Relaxed surfaces of ScZr2N3 (Immm)

Miller indices refer to the conventional cell with roughly a = 3.2 Å, b = 4.6 Å, c = 9.8 Å. A slab's termination, or an adsorbate's site, needn't be the most stable one. Unless it was free, the lattice is the bulk crystal's, which may come from another functional.

A (103) slab (15 N, 5 Sc and 10 Zr atoms), relaxed in r2SCAN+rVV10:
30
Lattice="4.5407 0 0 -2.2704 6.8233 0 0 0 24.1297" pbc="T T F"
N 2.27 0.013 7.524
N 0 2.3 7.493
N 2.27 4.561 7.482
Zr 0 0.038 7.628
Sc 2.27 2.295 7.587
Zr 0 4.545 7.615
N 0 0.014 9.766
Sc 2.27 0.035 9.82
Zr 0 2.28 9.801
N 2.27 2.283 9.764
N 0 4.592 9.784
Zr 2.27 4.577 9.798
Zr 0 0.026 12.03
N 2.27 0.004 12.034
N 0 2.329 12.096
Zr 2.27 2.307 12.1
Sc 0 4.578 12.065
N 2.27 4.578 12.065
Zr 2.27 0.054 14.329
Sc 0 2.298 14.309
N 0 4.565 14.346
Zr 2.27 4.58 14.331
N 0 0.05 14.366
N 2.27 2.32 14.364
Sc 0 0.039 16.543
Zr 2.27 2.295 16.501
Zr 0 4.612 16.515
N 2.27 0.034 16.637
N 0 2.32 16.606
N 2.27 4.596 16.648

A (010) slab (15 N, 5 Sc and 10 Zr atoms), relaxed in r2SCAN+rVV10:
30
Lattice="3.2113 0 0 0 9.6653 0 0 0 24.0815" pbc="T T F"
N 1.606 1.612 7.498
N 1.606 4.833 7.471
N 1.606 8.054 7.498
Sc 0 0 7.553
Zr 0 3.231 7.605
Zr 0 6.434 7.605
N 0 0 9.744
N 0 3.245 9.742
N 0 6.421 9.742
Zr 1.606 1.585 9.795
Sc 1.606 4.833 9.789
Zr 1.606 8.081 9.795
Sc 0 0 12.041
N 1.606 1.58 12.041
Zr 0 3.24 12.041
N 1.606 4.833 12.041
Zr 0 6.425 12.041
N 1.606 8.085 12.041
N 0 0 14.338
Zr 1.606 1.585 14.287
N 0 3.245 14.34
Sc 1.606 4.833 14.293
N 0 6.421 14.34
Zr 1.606 8.081 14.287
Sc 0 0 16.528
Zr 0 3.231 16.476
Zr 0 6.434 16.476
N 1.606 1.612 16.584
N 1.606 4.833 16.61
N 1.606 8.054 16.584

A (105) slab (42 N, 14 Sc and 28 Zr atoms), relaxed in r2SCAN+rVV10:
84
Lattice="4.5407 0 0 0 18.7411 0 0 0 26.5931" pbc="T T F"
N 2.27 0.235 7.541
Sc 0 0.266 7.567
N 0 2.291 8.018
N 2.27 11.748 8.04
Zr 2.27 2.282 8.168
Zr 0 11.741 8.17
N 2.27 4.469 8.644
Zr 0 4.452 8.74
N 0 13.777 8.659
Zr 2.27 13.801 8.761
N 0 6.627 9.148
Sc 2.27 6.602 9.247
N 2.27 15.964 9.183
Sc 0 15.913 9.269
Zr 2.27 18.107 9.529
N 0 18.182 9.571
N 2.27 8.742 9.739
Zr 0 8.71 9.764
Zr 2.27 10.922 10.129
N 2.27 1.687 10.239
N 0 11.044 10.217
Zr 0 1.679 10.275
N 0 3.887 10.799
N 2.27 13.238 10.795
Sc 2.27 3.894 10.865
Sc 0 13.222 10.879
Zr 0 6.071 11.401
N 2.27 6.078 11.366
N 0 15.433 11.357
Zr 2.27 15.476 11.431
N 0 8.299 11.944
Zr 0 17.67 11.874
N 2.27 17.671 11.883
Zr 2.27 8.297 11.976
Sc 2.27 1.096 12.433
Sc 0 10.486 12.405
N 0 1.109 12.461
N 2.27 10.471 12.452
Zr 0 3.323 12.976
N 2.27 3.303 12.977
N 0 12.673 12.995
Zr 2.27 12.656 13.014
N 0 5.55 13.616
Zr 2.27 5.53 13.617
Zr 0 14.938 13.579
N 2.27 14.921 13.598
N 2.27 7.743 14.132
N 0 17.123 14.141
Sc 0 7.757 14.16
Sc 2.27 17.108 14.188
Zr 0 0.556 14.617
N 2.27 0.554 14.649
N 0 9.922 14.71
Zr 2.27 9.924 14.72
N 0 2.775 15.227
Zr 2.27 2.781 15.192
Zr 0 12.118 15.162
N 2.27 12.161 15.236
Sc 0 4.959 15.728
Sc 2.27 14.372 15.714
N 2.27 4.966 15.794
N 0 14.355 15.798
Zr 2.27 7.174 16.318
N 0 7.166 16.354
N 2.27 16.55 16.376
Zr 0 16.671 16.464
Zr 2.27 0.142 16.829
N 0 0.111 16.854
N 2.27 9.412 17.022
Zr 0 9.487 17.064
Sc 0 2.251 17.346
Sc 2.27 11.68 17.324
N 2.27 2.226 17.445
N 0 11.629 17.41
Zr 0 13.793 17.832
N 0 4.384 17.95
Zr 2.27 4.4 17.853
N 2.27 13.817 17.934
Zr 0 6.571 18.425
Zr 2.27 15.852 18.423
N 2.27 6.562 18.575
N 0 15.846 18.553
Sc 2.27 8.587 19.026
N 0 8.618 19.052
